Relaxed surfaces of SnGeTe2 (R3m)

Miller indices refer to the conventional cell with roughly a = 4.2 Å, c = 25.4 Å. A slab's termination, or an adsorbate's site, needn't be the most stable one. Unless it was free, the lattice is the bulk crystal's, which may come from another functional.

A (0001) slab (2 Ge, 2 Sn and 4 Te atoms), relaxed in r2SCAN with the first 4 atoms held:
8
Lattice="4.1697 0 0 -2.0848 3.611 0 0 0 28.103" pbc="T T F"
Ge 2.085 1.204 10.823
Te 0 0 12.221
Te 0 2.407 15.882
Sn 2.085 1.204 17.525
Te 0 0 7.153
Sn 0 2.407 8.792
Ge 0 0 19.556
Te 0 2.407 20.952

A (11-20) slab (7 Ge, 7 Sn and 14 Te atoms), relaxed in r2SCAN:
28
Lattice="7.2221 0 0 2.4074 8.742 0 0 0 26.789" pbc="T T F"
Te 7.126 7.217 6.932
Sn 6.898 0.246 7.277
Te 4.894 3.486 7.322
Ge 2.721 1.997 7.489
Te 3.5 7.121 9.11
Sn 5.958 8.588 9.054
Ge 6.107 2.164 9.255
Te 1.294 3.477 9.331
Te 7.187 7.116 11.25
Sn 2.419 8.689 11.295
Ge 2.42 2.016 11.354
Te 4.851 3.396 11.368
Ge 6.034 1.954 13.395
Te 1.212 3.412 13.395
Te 3.61 7.03 13.395
Sn 6.007 8.699 13.395
Ge 2.42 2.016 15.435
Te 4.851 3.396 15.421
Te 7.187 7.116 15.539
Sn 2.419 8.689 15.494
Ge 6.107 2.164 17.534
Te 1.294 3.477 17.458
Te 3.5 7.121 17.679
Sn 5.958 8.588 17.735
Ge 2.721 1.997 19.3
Sn 6.898 0.246 19.512
Te 4.894 3.486 19.468
Te 7.126 7.217 19.857

A (1 0 -1 10) slab (7 Ge, 7 Sn and 14 Te atoms), relaxed in r2SCAN with the first 10 atoms held:
28
Lattice="4.1697 0 0 0 14.8764 0 0 0 29.0011" pbc="T T F"
Ge 2.085 11.211 11.808
Sn 0 9.038 12.751
Te 2.085 7.099 13.373
Te 2.085 1.052 13.506
Ge 0 14.133 13.93
Sn 2.085 11.96 14.873
Te 0 10.021 15.495
Te 0 3.974 15.628
Ge 2.085 2.178 16.052
Sn 0 0.005 16.995
Te 0 7.07 7.338
Ge 2.085 5.403 7.992
Sn 0 2.727 8.582
Te 2.085 0.92 9.215
Te 2.085 10.093 9.286
Ge 0 8.342 9.79
Sn 2.085 5.874 10.749
Te 0 4.014 11.355
Te 0 13.01 11.376
Te 2.085 6.924 17.62
Te 2.085 12.945 17.617
Ge 0 5.187 18.089
Sn 2.085 2.925 19.094
Te 0 9.958 19.543
Te 0 1.004 19.747
Ge 2.085 8.343 20.091
Sn 0 5.993 20.805
Te 2.085 4.189 21.754

A (01-15) slab (5 Ge, 5 Sn and 10 Te atoms), relaxed in r2SCAN with the first 8 atoms held:
20
Lattice="4.1697 0 0 2.0848 10.6134 0 0 0 29.0586" pbc="T T F"
Sn 4.17 4.478 12.037
Te 2.085 7.993 12.996
Te 4.17 1.76 13.089
Ge 2.085 5.476 14.186
Sn 2.085 2.43 15.012
Te 4.17 5.945 15.97
Te 4.17 10.325 16.063
Ge 4.17 3.428 17.16
Te 4.17 5.943 6.929
Ge 2.085 9.186 8.432
Sn 2.085 6.437 8.719
Te 2.085 3.878 10.097
Te 4.17 9.922 10.081
Ge 4.17 7.457 11.257
Sn 4.17 0.442 17.975
Te 2.085 3.994 18.893
Te 2.085 8.504 19.379
Ge 2.085 1.689 20.338
Sn 4.17 9.596 21.109
Te 4.17 2.263 21.932
